Relaxed structures: Fm-3m LaN(100) on R-3m NaN3(01-12)

4 cells of LaN(100) on 3 of NaN3(01-12), with [001] along [01-1-1]; the film is strained by +3.6% and +0.7% in the plane and −1.0% along its normal. The learned potential PET-MAD placed the film on the substrate, for up to three pairs of terminations. DFT then relaxed up to 6 Å on each side of the interface, with the rest of the substrate held and the rest of the film rigid, and the same atoms of each slab alone.

The interface (36 La, 99 N and 21 Na atoms), relaxed in r2SCAN+rVV10:
156
Lattice="0 5.4821 0 -10.6544 0 0 0 0 56" pbc="T T F"
N -8.893 2.361 7.318
N -5.342 2.361 7.318
N -1.79 2.361 7.318
N -8.888 1.232 7.61
N -5.337 1.232 7.61
N -1.785 1.232 7.61
Na -7.113 3.949 7.653
Na -3.562 3.949 7.653
Na -0.01 3.949 7.653
N -8.884 0.092 7.906
N -5.333 0.092 7.906
N -1.782 0.092 7.906
N -7.114 3.57 10.093
N -3.562 3.57 10.093
N -0.011 3.57 10.093
Na -8.883 5.209 10.428
Na -5.331 5.209 10.428
Na -1.78 5.209 10.428
N -7.107 2.465 10.477
N -3.556 2.465 10.477
N -0.004 2.465 10.477
N -10.652 1.359 10.865
N -7.1 1.359 10.865
N -3.549 1.359 10.865
N -8.879 4.715 12.869
N -5.327 4.715 12.869
N -1.776 4.715 12.869
Na -7.103 0.881 13.31
Na -3.551 0.881 13.31
Na 0 0.881 13.31
N -8.879 3.622 13.31
N -5.327 3.622 13.31
N -1.776 3.622 13.31
N -8.879 2.528 13.751
N -5.327 2.528 13.751
N -1.776 2.528 13.751
N -7.103 0.383 15.722
N -3.551 0.383 15.722
N 0 0.383 15.722
Na -8.879 2.031 16.163
Na -5.327 2.031 16.163
Na -1.776 2.031 16.163
N -7.103 4.772 16.163
N -3.551 4.772 16.163
N 0 4.772 16.163
N -7.103 3.679 16.604
N -3.551 3.679 16.604
N 0 3.679 16.604
N -8.879 1.534 18.574
N -5.327 1.534 18.574
N -1.776 1.534 18.574
N -8.879 0.44 19.015
N -5.327 0.44 19.015
N -1.776 0.44 19.015
Na -7.103 3.181 19.015
Na -3.551 3.181 19.015
Na 0 3.181 19.015
N -8.879 4.829 19.456
N -5.327 4.829 19.456
N -1.776 4.829 19.456
N -7.096 2.803 21.444
N -10.636 2.794 21.563
N -3.554 2.783 21.584
N -3.563 1.649 21.885
N -10.62 1.66 21.867
N -7.088 1.731 21.924
Na -8.816 4.446 21.902
Na -5.367 4.437 21.916
Na -1.762 4.41 21.877
N -10.605 0.53 22.173
N -3.573 0.518 22.189
N -7.08 0.664 22.409
N -1.762 1.808 24.368
N -8.734 4.219 24.4
N -5.448 4.204 24.447
Na -10.627 0.241 24.646
N -1.738 2.944 24.596
Na -3.511 0.187 24.661
N -8.918 3.121 24.766
N -5.218 3.103 24.783
N -1.714 4.106 24.834
Na -7.062 0.581 24.934
N -9.086 2.022 25.147
N -5.003 2.004 25.133
La -1.693 4.336 27.848
La -9.678 1.416 27.884
La -4.367 1.409 27.875
La -7.045 4.297 27.924
N -6.945 1.217 27.987
N -1.587 1.274 28.008
N -9.592 4.478 28.014
N -4.214 4.494 27.996
N -6.999 4.284 30.329
La -7.01 1.452 30.414
La -1.684 1.458 30.41
N -9.648 1.611 30.378
N -4.349 1.611 30.358
La -9.696 4.181 30.417
La -4.325 4.182 30.404
N -1.675 4.292 30.384
La -9.661 1.486 33.037
N -6.998 1.486 33.037
La -4.334 1.486 33.037
N -1.671 1.486 33.037
N -9.661 4.227 33.037
La -6.998 4.227 33.037
N -4.334 4.227 33.037
La -1.671 4.227 33.037
N -9.661 1.486 35.656
La -6.998 1.486 35.656
N -4.334 1.486 35.656
La -1.671 1.486 35.656
La -9.661 4.227 35.656
N -6.998 4.227 35.656
La -4.334 4.227 35.656
N -1.671 4.227 35.656
La -9.661 1.486 38.275
N -6.998 1.486 38.275
La -4.334 1.486 38.275
N -1.671 1.486 38.275
N -9.661 4.227 38.275
La -6.998 4.227 38.275
N -4.334 4.227 38.275
La -1.671 4.227 38.275
N -9.661 1.486 40.894
La -6.998 1.486 40.894
N -4.334 1.486 40.894
La -1.671 1.486 40.894
La -9.661 4.227 40.894
N -6.998 4.227 40.894
La -4.334 4.227 40.894
N -1.671 4.227 40.894
La -9.661 1.486 43.512
N -6.998 1.486 43.512
La -4.334 1.486 43.512
N -1.671 1.486 43.512
N -9.661 4.227 43.512
La -6.998 4.227 43.512
N -4.334 4.227 43.512
La -1.671 4.227 43.512
La -6.996 1.486 46.079
La -1.669 1.486 46.079
La -9.659 4.227 46.079
La -4.332 4.227 46.079
N -9.663 1.489 46.161
N -4.336 1.489 46.161
N -6.999 4.23 46.161
N -1.672 4.23 46.161
N -6.995 1.475 48.481
N -1.668 1.475 48.481
N -9.658 4.216 48.481
N -4.331 4.216 48.481
La -9.66 1.485 48.563
La -4.333 1.485 48.563
La -6.996 4.226 48.563
La -1.669 4.226 48.563

The strained slab of Fm-3m LaN(100) alone (36 La and 36 N atoms), relaxed in r2SCAN+rVV10:
72
Lattice="0 5.4821 0 -10.6544 0 0 0 0 33.6" pbc="T T F"
La -9.605 1.508 6.42
La -4.277 1.508 6.42
La -6.952 4.249 6.42
La -1.625 4.249 6.42
N -7.033 1.85 6.557
N -1.706 1.85 6.557
N -9.67 4.588 6.557
N -4.342 4.588 6.557
La -6.957 1.529 8.934
La -1.63 1.529 8.934
N -9.628 1.627 8.866
N -4.301 1.628 8.866
La -9.622 4.271 8.934
La -4.294 4.271 8.934
N -6.964 4.37 8.864
N -1.636 4.37 8.864
La -9.629 1.588 11.562
N -6.965 1.588 11.562
La -4.302 1.588 11.562
N -1.638 1.588 11.562
N -9.629 4.329 11.562
La -6.965 4.329 11.562
N -4.302 4.329 11.562
La -1.638 4.329 11.562
N -9.629 1.588 14.18
La -6.965 1.588 14.18
N -4.302 1.588 14.18
La -1.638 1.588 14.18
La -9.629 4.329 14.18
N -6.965 4.329 14.18
La -4.302 4.329 14.18
N -1.638 4.329 14.18
La -9.629 1.588 16.799
N -6.965 1.588 16.799
La -4.302 1.588 16.799
N -1.638 1.588 16.799
N -9.629 4.329 16.799
La -6.965 4.329 16.799
N -4.302 4.329 16.799
La -1.638 4.329 16.799
N -9.629 1.588 19.418
La -6.965 1.588 19.418
N -4.302 1.588 19.418
La -1.638 1.588 19.418
La -9.629 4.329 19.418
N -6.965 4.329 19.418
La -4.302 4.329 19.418
N -1.638 4.329 19.418
La -9.629 1.588 22.037
N -6.965 1.588 22.037
La -4.302 1.588 22.037
N -1.638 1.588 22.037
N -9.629 4.329 22.037
La -6.965 4.329 22.037
N -4.302 4.329 22.037
La -1.638 4.329 22.037
La -6.963 1.587 24.603
La -1.636 1.587 24.603
La -9.627 4.328 24.603
La -4.3 4.328 24.603
N -9.631 1.59 24.685
N -4.303 1.59 24.685
N -6.967 4.331 24.685
N -1.64 4.331 24.685
N -6.963 1.576 27.005
N -1.635 1.576 27.005
N -9.626 4.317 27.005
N -4.299 4.317 27.005
La -9.627 1.587 27.088
La -4.3 1.587 27.088
La -6.964 4.328 27.088
La -1.637 4.328 27.088
